Relaxed crystal structures

CuAs2O6 (C2/m), relaxed in r2SCAN+U+rVV10:
{"group": "C2/m", "cell": {"a": 4.862, "b": 8.13, "c": 4.483, "beta": 95.09}, "sites": [["Cu", "2a", 0, 0, 0], ["As", "4h", 0, 0.3339, 0.5], ["O", "4i", 0.6169, 0, 0.2757], ["O", "8j", 0.8347, 0.1809, 0.7268]]}
